Relaxed structures from a DFT study of N on C's site next to a vacancy of C in C (Fd-3m)

They can include metastable forms and reference structures, such as a clean host or a free molecule. Learned potentials proposed many of the starting structures, and made any amorphous part.

A periodic cell (C254N, charge +1), relaxed in HSE06:
255
Lattice="-7.0913 7.0913 7.0913 7.0913 -7.0913 7.0913 7.0913 7.0913 -7.0913" pbc="T T T"
C 6.204 6.203 -6.201
C 7.088 5.319 -5.317
C 5.317 7.091 -5.317
C 6.203 4.433 -4.431
C 4.43 6.205 -4.431
C 3.544 3.546 -3.544
C 7.088 3.547 -3.545
C 5.316 5.32 -3.544
C 2.659 2.659 -2.658
C 6.204 2.661 -2.659
C 4.431 4.434 -2.657
C 7.976 4.434 -2.66
C 6.203 6.207 -2.657
C 4.43 7.978 -2.659
C 3.546 1.774 -1.772
C 7.093 1.775 -1.775
C 1.771 3.542 -1.771
C 5.318 3.548 -1.771
C 8.863 3.554 -1.774
C 3.543 5.32 -1.77
C 7.088 5.322 -1.769
C 5.316 7.094 -1.77
C 3.544 8.865 -1.775
C 2.662 0.887 -0.884
C 6.206 0.888 -0.888
C 0.893 2.656 -0.879
C 4.432 2.661 -0.885
C 7.981 2.658 -0.891
C 2.658 4.433 -0.886
C 6.204 4.436 -0.883
C 4.433 6.21 -0.882
C 2.657 7.98 -0.887
C 0.003 -0.004 0.007
C 3.546 0.003 0
C 7.094 0.003 -0.003
C 1.777 1.773 0.005
C 5.319 1.775 0
C 8.87 1.774 -0.006
C 0 3.542 -0.001
C 3.546 3.547 0.001
C 7.093 3.548 -0.001
C 1.771 5.318 -0.001
C 5.317 5.325 0.007
C 3.537 7.093 0
C 1.759 8.86 -0.013
C 2.657 -0.883 0.885
C 6.203 -0.885 0.885
C 9.75 -0.886 0.886
C 0.888 0.887 0.89
C 4.433 0.888 0.887
C 7.98 0.887 0.883
C 11.523 0.886 0.887
C -0.886 2.659 0.887
C 2.661 2.66 0.889
C 6.206 2.66 0.885
C 9.752 2.659 0.884
C 0.886 4.433 0.886
C 4.432 4.435 0.889
C 7.977 4.433 0.886
C 2.66 6.209 0.888
C 6.203 6.215 0.897
C 0.885 7.98 0.885
C 4.439 8.009 0.911
C 2.657 9.764 0.885
C 0.882 11.525 0.885
C 3.465 8.836 1.693
C 3.542 -1.762 1.77
C 10.635 -1.774 1.774
C 1.772 0.003 1.775
C 5.318 0.002 1.772
C 8.862 -0.002 1.771
C 0 1.774 1.775
C 3.546 1.775 1.775
C 7.092 1.773 1.771
C 10.637 1.772 1.772
C -1.772 3.546 1.772
C 1.773 3.547 1.774
C 5.319 3.547 1.773
C 8.865 3.545 1.772
C 0.001 5.32 1.771
C 3.547 5.322 1.775
C 7.092 5.32 1.777
C 1.772 7.093 1.766
C 5.316 7.107 1.798
C -0.003 8.864 1.772
C -1.775 10.636 1.775
C 1.762 10.641 1.77
C 9.747 -2.661 2.66
C 0.881 -0.882 2.658
C 4.429 -0.885 2.657
C 7.972 -0.891 2.661
C -0.888 0.888 2.66
C 2.658 0.888 2.661
C 6.204 0.887 2.658
C 9.749 0.885 2.659
C -2.659 2.659 2.659
C 0.886 2.661 2.66
C 4.432 2.66 2.66
C 7.978 2.659 2.658
C -0.885 4.434 2.659
C 2.66 4.435 2.66
C 6.205 4.432 2.66
C -2.659 6.205 2.658
C 0.89 6.21 2.661
C 4.435 6.208 2.663
C -0.887 7.978 2.658
C 2.683 8.009 2.667
C -2.66 9.75 2.66
C 0.884 9.753 2.657
C 5.312 -1.774 3.541
C 8.857 -1.779 3.545
C -0.004 0.004 3.548
C 3.544 0.002 3.546
C 7.088 -0.002 3.544
C 10.634 -0.002 3.546
C -1.774 1.774 3.546
C 1.771 1.775 3.548
C 5.317 1.773 3.546
C 8.863 1.772 3.544
C -3.545 3.545 3.545
C 0.001 3.548 3.546
C 3.545 3.547 3.547
C 7.091 3.544 3.546
C -1.772 5.32 3.544
C 1.779 5.325 3.545
C 5.321 5.317 3.549
C -3.545 7.091 3.546
C 0.002 7.094 3.544
C 3.57 7.107 3.544
C -1.773 8.865 3.546
C 1.774 8.87 3.541
C 3.465 -3.465 3.574
C 1.759 -1.759 3.55
C 4.439 -2.683 4.402
C 7.967 -2.669 4.432
C 2.657 -0.885 4.431
C 6.202 -0.89 4.43
C 9.747 -0.889 4.433
C 0.884 0.888 4.434
C 4.43 0.887 4.433
C 7.975 0.885 4.431
C -0.887 2.661 4.433
C 2.657 2.66 4.434
C 6.203 2.659 4.431
C 9.75 2.658 4.431
C -2.659 4.433 4.431
C 0.889 4.436 4.433
C 4.432 4.432 4.433
C 7.979 4.429 4.432
C -4.429 6.203 4.432
C -0.885 6.207 4.431
C 2.669 6.215 4.432
C 6.212 6.195 4.44
C -2.659 7.979 4.431
C 0.89 7.981 4.43
C 4.48 7.971 4.439
C 2.683 9.743 4.402
C 7.108 -5.328 5.336
C 5.316 -3.57 5.304
C 3.537 -1.772 5.317
C 7.087 -1.779 5.315
C 1.769 0.003 5.322
C 5.316 -0.002 5.316
C 8.86 -0.003 5.316
C -0.003 1.775 5.321
C 3.543 1.773 5.321
C 7.087 1.771 5.316
C -1.774 3.547 5.317
C 1.771 3.548 5.321
C 5.317 3.544 5.32
C 8.863 3.544 5.316
C -3.545 5.319 5.316
C 0.002 5.322 5.316
C 3.549 5.32 5.32
C 7.095 5.312 5.323
C -5.312 7.088 5.323
C -1.771 7.095 5.316
C 1.778 7.095 5.315
C 5.328 7.074 5.336
C 3.57 8.867 5.304
C 6.212 -6.212 6.216
C 4.435 -4.435 6.202
C 2.66 -2.661 6.202
C 6.203 -2.669 6.195
C 0.884 -0.884 6.208
C 4.433 -0.891 6.2
C 7.975 -0.889 6.204
C -0.89 0.889 6.21
C 2.655 0.887 6.208
C 6.203 0.885 6.204
C -2.662 2.662 6.204
C 0.881 2.658 6.21
C 4.43 2.659 6.206
C 7.973 2.661 6.201
C -4.434 4.434 6.202
C -0.889 4.434 6.204
C 2.658 4.433 6.205
C 6.204 4.429 6.207
C -6.203 6.203 6.208
C -2.661 6.21 6.201
C 0.888 6.207 6.204
C 4.435 6.198 6.213
C 2.669 7.979 6.195
C 5.321 -5.321 7.094
C 3.547 -3.547 7.089
C 1.771 -1.771 7.092
C 5.317 -1.779 7.086
C -0.004 0.004 7.098
C 3.543 -0.002 7.091
C 7.088 -0.003 7.088
C -1.779 1.779 7.093
C 1.766 1.774 7.098
C 5.316 1.771 7.091
C -3.55 3.549 7.081
C 3.544 3.545 7.093
C 7.088 3.544 7.091
C -0.002 3.554 7.092
C -5.319 5.319 7.092
C -1.769 5.332 7.078
C 1.773 5.32 7.09
C 5.318 5.314 7.097
C 3.549 7.091 7.09
C 4.432 -2.661 7.976
C 2.658 -0.886 7.978
C 6.204 -0.889 7.975
C 0.876 0.888 7.988
C 4.431 0.885 7.977
C -0.918 2.652 8.003
C 2.656 2.659 7.98
C 6.203 2.658 7.978
C -2.673 4.434 7.976
C 0.882 4.431 7.98
C 4.43 4.43 7.981
C -1.745 3.626 8.785
C 3.546 -1.774 8.863
C 1.771 -0.001 8.868
C 5.318 -0.002 8.862
C -0.016 1.775 8.889
C 3.544 1.772 8.865
C 1.769 3.544 8.867
C -0.002 5.319 8.857
C -4.435 4.434 9.738
C 2.661 -2.662 9.75
C 0.893 -0.894 9.755
C -0.88 0.88 9.8
C 2.659 0.886 9.752
C 0.883 2.656 9.754
C -0.918 4.408 9.759
C 1.777 -1.778 10.638
C 0.017 -0.017 10.647
C 1.774 1.77 10.641
C -0.016 3.521 10.635
N -1.693 1.693 10.718
C 0.896 0.879 11.531
C -0.881 2.611 11.53

A periodic cell (C254N, net moment 1 μB), relaxed in HSE06:
255
Lattice="-7.0913 7.0913 7.0913 7.0913 -7.0913 7.0913 7.0913 7.0913 -7.0913" pbc="T T T"
C 6.209 6.199 -6.196
C 7.094 5.315 -5.313
C 5.32 7.09 -5.316
C 6.206 4.43 -4.429
C 4.432 6.204 -4.431
C 3.544 3.544 -3.545
C 7.092 3.545 -3.544
C 5.318 5.318 -3.544
C 3.545 7.091 -3.546
C 6.206 2.659 -2.658
C 9.752 2.667 -2.66
C 4.431 4.431 -2.659
C 7.973 4.438 -2.658
C 6.203 6.206 -2.658
C 4.432 7.978 -2.659
C 2.661 9.749 -2.659
C 3.544 1.772 -1.773
C 7.094 1.774 -1.773
C 5.318 3.545 -1.772
C 8.855 3.559 -1.772
C 3.543 5.316 -1.773
C 7.088 5.322 -1.772
C 5.317 7.092 -1.773
C 3.546 8.864 -1.774
C 1.775 10.634 -1.772
C 10.574 1.871 -1.712
C 2.658 0.886 -0.886
C 6.207 0.888 -0.887
C 4.431 2.658 -0.888
C 7.978 2.662 -0.886
C 2.655 4.428 -0.888
C 6.204 4.433 -0.886
C 4.43 6.204 -0.887
C 2.659 7.977 -0.888
C 0.888 9.748 -0.886
C 0.01 -0.007 0.013
C 3.546 0.001 0
C 7.096 0.002 -0.002
C 1.77 1.77 0
C 5.319 1.774 0
C 8.865 1.775 0.003
C 12.404 1.758 -0.011
C 3.544 3.542 -0.003
C 7.09 3.547 0.002
C 1.77 5.316 -0.003
C 5.317 5.318 0
C 3.544 7.09 -0.002
C 1.772 8.863 -0.002
C 0.003 10.632 0.004
C 2.661 -0.886 0.888
C 6.207 -0.885 0.884
C 0.89 0.884 0.892
C 4.433 0.887 0.886
C 7.98 0.888 0.886
C 11.525 0.886 0.885
C 2.657 2.658 0.885
C 6.205 2.661 0.889
C 9.751 2.662 0.888
C 0.884 4.429 0.885
C 4.431 4.428 0.882
C 7.976 4.434 0.89
C 2.658 6.203 0.882
C 6.202 6.207 0.888
C 0.882 7.977 0.881
C 4.43 7.979 0.885
C -0.886 9.748 0.889
C 2.659 9.751 0.884
C 0.888 11.521 0.889
C 3.546 -1.77 1.772
C 7.093 -1.771 1.771
C 10.639 -1.773 1.772
C 1.775 0 1.776
C 5.32 0.001 1.772
C 8.869 0.001 1.768
C 0 1.771 1.773
C 3.546 1.773 1.773
C 7.092 1.774 1.773
C 10.638 1.773 1.773
C 1.772 3.544 1.771
C 5.317 3.549 1.776
C 8.863 3.548 1.775
C -0.001 5.317 1.771
C 3.546 5.308 1.762
C 7.087 5.321 1.778
C -1.773 7.091 1.774
C 1.764 7.091 1.76
C 5.312 7.091 1.772
C 0 8.863 1.774
C 3.542 8.866 1.767
C -1.772 10.633 1.777
C 1.774 10.637 1.774
C 2.659 -2.656 2.659
C 6.203 -2.658 2.658
C 9.75 -2.659 2.659
C 0.888 -0.886 2.662
C 4.433 -0.885 2.659
C 7.98 -0.886 2.657
C -0.886 0.886 2.66
C 2.661 0.887 2.661
C 6.205 0.887 2.659
C 9.752 0.886 2.658
C -2.659 2.659 2.659
C 0.886 2.659 2.659
C 4.432 2.66 2.66
C 7.977 2.66 2.66
C -0.886 4.43 2.658
C 2.66 4.43 2.657
C 6.203 4.44 2.668
C -2.66 6.207 2.661
C 0.887 6.205 2.657
C 4.429 6.208 2.657
C 7.966 6.207 2.67
C -0.885 7.977 2.66
C 2.661 7.979 2.652
C 6.177 7.975 2.675
C -2.66 9.748 2.662
C 0.889 9.749 2.661
C 4.422 9.754 2.656
C 3.483 7.031 3.448
C 3.542 -3.539 3.545
C 7.088 -3.546 3.545
C 1.772 -1.77 3.547
C 5.318 -1.771 3.546
C 8.863 -1.774 3.545
C 0 0.001 3.547
C 3.546 0.001 3.547
C 7.092 0 3.544
C -1.773 1.773 3.546
C 1.773 1.774 3.546
C 5.319 1.773 3.546
C 8.864 1.773 3.545
C -3.546 3.546 3.546
C 0.001 3.545 3.545
C 3.546 3.546 3.546
C 7.091 3.546 3.548
C -1.772 5.318 3.545
C 1.774 5.316 3.544
C 8.861 5.319 3.549
C -3.547 7.092 3.547
C 0.003 7.092 3.545
C -1.773 8.863 3.547
C 1.778 8.864 3.546
C 5.312 5.33 3.561
C 7.072 7.096 3.566
C 4.43 -2.658 4.432
C 7.974 -2.662 4.432
C 2.659 -0.885 4.433
C 6.204 -0.886 4.431
C 9.749 -0.888 4.432
C 0.886 0.888 4.433
C 4.432 0.887 4.433
C 7.978 0.886 4.431
C -0.886 2.66 4.432
C 2.66 2.661 4.432
C 6.205 2.659 4.433
C -2.659 4.433 4.432
C 0.889 4.433 4.431
C 4.434 4.434 4.433
C 7.981 4.427 4.435
C -4.433 6.205 4.433
C -0.884 6.206 4.431
C 2.68 6.222 4.427
C -2.66 7.978 4.433
C 0.892 7.98 4.43
C 6.2 6.204 4.474
C 8.857 -3.552 5.317
C 5.312 -3.545 5.319
C 3.544 -1.77 5.32
C 7.089 -1.774 5.318
C 1.772 0.002 5.32
C 5.317 0 5.318
C 8.863 -0.001 5.317
C 0.001 1.775 5.319
C 3.545 1.774 5.32
C 7.091 1.772 5.318
C -1.772 3.547 5.318
C 5.32 3.544 5.321
C 1.778 3.551 5.318
C -3.545 5.319 5.318
C 0.004 5.321 5.317
C 3.565 5.332 5.313
C 7.101 5.305 5.326
C -5.32 7.089 5.321
C -1.772 7.092 5.318
C 1.786 7.099 5.311
N 5.385 7.018 5.393
C 4.429 -4.429 6.202
C 7.966 -4.442 6.204
C 2.658 -2.655 6.208
C 6.202 -2.661 6.203
C 0.884 -0.884 6.207
C 4.43 -0.885 6.206
C 7.976 -0.888 6.203
C -0.887 0.888 6.205
C 2.658 0.887 6.207
C 6.203 0.886 6.204
C -2.659 2.66 6.204
C 0.889 2.662 6.205
C 4.432 2.659 6.206
C -4.43 4.431 6.205
C -0.884 4.435 6.204
C 2.669 4.441 6.204
C 6.209 4.424 6.211
C -6.199 6.2 6.211
C -2.658 6.207 6.204
C 0.895 6.21 6.2
C 4.473 6.203 6.207
C 6.2 7.936 6.206
C 2.68 7.983 6.188
C 3.546 -3.534 7.102
C 7.087 -3.55 7.089
C 1.77 -1.769 7.095
C 5.317 -1.772 7.092
C -0.002 0.001 7.093
C 3.543 0.001 7.094
C 7.088 -0.001 7.088
C -1.774 1.773 7.09
C 1.772 1.774 7.093
C 5.318 1.772 7.093
C -3.545 3.547 7.089
C 0.001 3.548 7.09
C 3.548 3.547 7.092
C -5.315 5.316 7.094
C -1.771 5.322 7.088
C 1.779 5.322 7.088
C 5.325 5.305 7.106
C 3.565 7.097 7.078
C 6.203 -4.44 7.971
C 4.431 -2.654 7.983
C 2.655 -0.884 7.983
C 6.204 -0.887 7.977
C 0.882 0.887 7.981
C 4.431 0.886 7.979
C -0.889 2.661 7.977
C 2.658 2.66 7.978
C -2.66 4.437 7.973
C 0.889 4.434 7.976
C 4.434 4.426 7.984
C 2.669 6.207 7.969
C 5.317 -3.549 8.862
C 3.544 -1.769 8.868
C 1.766 0.002 8.871
C -0.004 1.774 8.865
C 3.544 1.773 8.866
C 1.772 3.546 8.864
C -1.775 3.556 8.855
C 2.657 -2.657 9.753
C 2.656 0.887 9.753
C 0.881 2.658 9.752
C -1.75 1.84 10.57
C 1.768 1.772 10.639
C 0.879 0.884 11.526
C -0.914 2.644 11.527
C 2.656 2.657 11.523
C -0.02 1.753 12.406

A periodic cell (C254N, charge -1, net moment 2 μB), relaxed in HSE06:
255
Lattice="-7.0913 7.0913 7.0913 7.0913 -7.0913 7.0913 7.0913 7.0913 -7.0913" pbc="T T T"
C 6.223 6.222 -6.198
C 7.11 5.332 -5.309
C 5.324 7.093 -5.32
C 7.947 6.147 -4.374
C 4.435 6.206 -4.433
C 3.545 3.545 -3.545
C 7.091 3.545 -3.544
C 5.32 5.318 -3.546
C 8.861 5.319 -3.546
C 3.548 7.091 -3.547
C 2.656 2.659 -2.658
C 6.203 2.658 -2.658
C 9.749 2.659 -2.659
C 4.431 4.431 -2.659
C 7.982 4.423 -2.65
C 2.66 6.205 -2.66
C 6.202 6.208 -2.657
C 4.437 7.976 -2.664
C 3.535 1.77 -1.762
C 7.089 1.771 -1.771
C 5.315 3.543 -1.771
C 8.862 3.54 -1.768
C 3.545 5.317 -1.772
C 7.091 5.317 -1.773
C 1.773 7.092 -1.773
C 5.318 7.089 -1.772
C 3.549 8.864 -1.776
C 1.775 10.636 -1.773
C 2.642 0.879 -0.868
C 6.202 0.885 -0.885
C 9.749 0.886 -0.887
C 4.427 2.655 -0.883
C 7.977 2.656 -0.883
C 11.518 2.662 -0.89
C 2.656 4.43 -0.887
C 6.203 4.431 -0.886
C 9.749 4.432 -0.886
C 0.887 6.206 -0.887
C 4.43 6.204 -0.886
C 2.66 7.978 -0.888
C 0.887 9.753 -0.885
C 2.656 11.521 -0.889
C 0.001 0.044 0.001
C 3.532 -0.009 0.019
C 7.089 -0.001 0
C 10.637 0.001 0
C 1.728 1.771 0.001
C 5.313 1.768 0.004
C 8.862 1.771 0.002
C 12.401 1.778 -0.006
C 3.535 3.535 0.002
C 7.089 3.544 0.001
C 1.772 5.318 0
C 5.315 5.315 0
C 0.002 7.093 0.002
C 3.545 7.09 0
C 7.091 7.09 -0.002
C 1.774 8.866 0
C 0.004 10.642 0.004
N 0.799 0.973 0.799
C 6.203 -0.887 0.887
C 9.751 -0.886 0.886
C 4.424 0.882 0.891
C 7.977 0.885 0.887
C 11.523 0.888 0.885
C 2.642 2.641 0.894
C 6.202 2.658 0.888
C 9.749 2.659 0.887
C 0.885 4.432 0.885
C 4.427 4.427 0.888
C 7.977 4.432 0.887
C -0.887 6.206 0.887
C 2.658 6.204 0.886
C 6.203 6.203 0.886
C 0.887 7.978 0.887
C 4.432 7.977 0.886
C -0.886 9.753 0.888
C 2.659 9.752 0.887
C 0.891 11.531 0.891
C 0.001 1.771 1.728
C 7.091 -1.773 1.772
C 10.639 -1.771 1.773
C 5.314 -0.002 1.774
C 8.864 0 1.773
C 3.532 1.754 1.782
C 7.089 1.773 1.774
C 10.637 1.773 1.772
C 1.771 3.54 1.771
C 5.319 3.546 1.775
C 8.863 3.546 1.774
C 0 5.318 1.772
C 3.544 5.316 1.773
C 7.091 5.319 1.773
C -1.774 7.092 1.774
C 1.772 7.091 1.773
C 5.318 7.09 1.772
C 0 8.865 1.774
C 3.545 8.864 1.772
C -1.774 10.636 1.775
C 1.774 10.641 1.774
C -0.869 0.879 2.642
C 0.893 2.641 2.642
C 2.66 -2.657 2.66
C 9.751 -2.659 2.659
C 4.429 -0.887 2.66
C 7.977 -0.885 2.658
C 2.717 0.917 2.717
C 6.203 0.886 2.659
C 9.751 0.886 2.659
C -2.658 2.659 2.657
C 4.434 2.661 2.656
C 7.977 2.66 2.661
C -0.887 4.43 2.657
C 2.658 4.429 2.658
C 6.205 4.434 2.66
C -2.66 6.205 2.66
C 0.886 6.204 2.659
C 4.431 6.204 2.659
C -0.888 7.978 2.661
C 2.658 7.977 2.658
C 0.886 9.752 2.659
C -0.889 11.521 2.656
C 3.543 -3.544 3.544
C 7.09 -3.543 3.542
C 5.317 -1.771 3.544
C 8.864 -1.771 3.543
C 0.019 -0.009 3.532
C 3.545 0.003 3.545
C 7.091 0.001 3.545
C -1.762 1.77 3.535
C 1.782 1.754 3.532
C 5.318 1.773 3.547
C 8.864 1.773 3.545
C -3.545 3.545 3.545
C 0.002 3.535 3.535
C 3.545 3.544 3.546
C 7.091 3.549 3.549
C -1.772 5.317 3.545
C 1.773 5.316 3.544
C 5.319 5.319 3.547
C -3.548 7.091 3.548
C 0 7.09 3.545
C 3.543 7.091 3.543
C -1.776 8.864 3.549
C 1.771 8.864 3.545
C 5.316 8.865 3.542
C 4.43 -2.658 4.43
C 7.977 -2.655 4.428
C 2.66 -0.887 4.429
C 6.205 -0.885 4.432
C 0.891 0.882 4.424
C 4.441 0.882 4.441
C 7.978 0.887 4.432
C -0.883 2.655 4.427
C 2.656 2.661 4.434
C 6.205 2.661 4.433
C 9.751 2.658 4.43
C -2.659 4.431 4.432
C 0.887 4.427 4.427
C 4.432 4.432 4.432
C 7.979 4.437 4.437
C -4.433 6.206 4.435
C -0.886 6.204 4.43
C 2.659 6.204 4.431
C 6.204 6.207 4.434
C -2.664 7.976 4.437
C 0.885 7.977 4.432
C 4.428 7.978 4.428
C 5.315 -3.543 5.315
C 8.86 -3.54 5.312
C 3.543 -1.771 5.317
C 7.09 -1.77 5.316
C 1.774 -0.002 5.314
C 5.324 0.002 5.324
C 0.004 1.768 5.313
C 3.547 1.773 5.318
C 7.092 1.774 5.32
C -1.771 3.543 5.315
C 1.775 3.546 5.319
C 5.32 3.548 5.32
C -3.546 5.318 5.32
C 0 5.315 5.315
C 3.547 5.319 5.319
C 7.093 5.329 5.329
C -5.32 7.093 5.324
C -1.773 7.089 5.318
C 1.772 7.09 5.318
C 5.312 7.094 5.312
C 3.542 8.865 5.316
C 7.972 -4.418 6.191
C 6.201 -2.654 6.202
C 0.886 -0.887 6.203
C 4.432 -0.885 6.205
C -0.886 0.885 6.203
C 2.659 0.886 6.203
C 6.208 0.887 6.208
C -2.658 2.658 6.203
C 0.887 2.658 6.203
C 4.433 2.661 6.206
C -0.886 4.431 6.203
C 2.659 4.434 6.206
C 6.208 4.437 6.209
C -6.198 6.222 6.223
C -2.657 6.208 6.203
C 0.886 6.203 6.204
C 4.433 6.207 6.205
C 6.19 7.983 6.191
C 3.542 -3.543 7.091
C 7.085 -3.538 7.086
C 1.771 -1.773 7.091
C 5.316 -1.77 7.091
C 3.545 0.001 7.091
C -1.771 1.771 7.089
C 1.774 1.773 7.09
C 5.32 1.774 7.093
C -3.544 3.545 7.091
C 0.001 3.544 7.089
C 3.549 3.549 7.092
C -5.309 5.332 7.11
C -1.773 5.317 7.091
C 1.773 5.319 7.091
C 5.329 5.329 7.094
C -4.374 6.147 7.947
C 6.19 -4.418 7.972
C 4.428 -2.655 7.977
C 2.658 -0.885 7.978
C 0.887 0.885 7.977
C 4.432 0.887 7.978
C -0.883 2.656 7.977
C 2.66 2.66 7.977
C -2.65 4.423 7.982
C 0.886 4.432 7.977
C 4.437 4.437 7.979
C 5.312 -3.54 8.861
C 3.543 -1.771 8.864
C 1.772 0 8.864
C 0.002 1.771 8.863
C 3.545 1.773 8.865
C -1.768 3.54 8.862
C 1.773 3.546 8.863
C -3.546 5.319 8.861
C -0.887 0.886 9.75
C -2.66 2.659 9.749
C 0.887 2.659 9.75
C -0.886 4.432 9.749
C 2.659 -2.659 9.751
C 0.886 -0.886 9.751
C 2.658 0.886 9.751
C 4.43 2.658 9.751
C 1.773 -1.771 10.639
C 0 0.001 10.637
C 1.772 1.773 10.637
C 0.885 0.888 11.523
C -0.89 2.662 11.518
C -0.006 1.778 12.402
